Relaxed surfaces of ScMgAlZnS5 (Pm)

Miller indices refer to the conventional cell with roughly a = 6.5 Å, b = 3.8 Å, c = 15.5 Å, beta = 90.2°. A slab's termination, or an adsorbate's site, needn't be the most stable one. Unless it was free, the lattice is the bulk crystal's, which may come from another functional.

A (001) slab (2 Al, 2 Mg, 10 S, 2 Sc and 2 Zn atoms), relaxed in r2SCAN+rVV10 with the first 6 atoms held:
18
Lattice="3.7723 0 0 0 6.5451 0 0 0 27.2685" pbc="T T F"
Mg 1.886 1.101 11.516
Mg 0 4.345 11.506
S 1.886 1.084 13.948
S 0 4.343 13.945
Sc 1.886 3.28 15.335
Sc 0 6.508 15.336
S 0 2.122 7.436
S 1.886 5.475 7.529
Al 0 0.032 8.214
Zn 1.886 3.196 8.229
S 0 6.539 10.542
S 1.886 3.268 10.6
S 0 2.165 16.744
S 1.886 5.438 16.696
Al 0 2.133 19.061
Zn 1.886 5.504 19.077
S 0 0.043 19.846
S 1.886 3.23 19.762
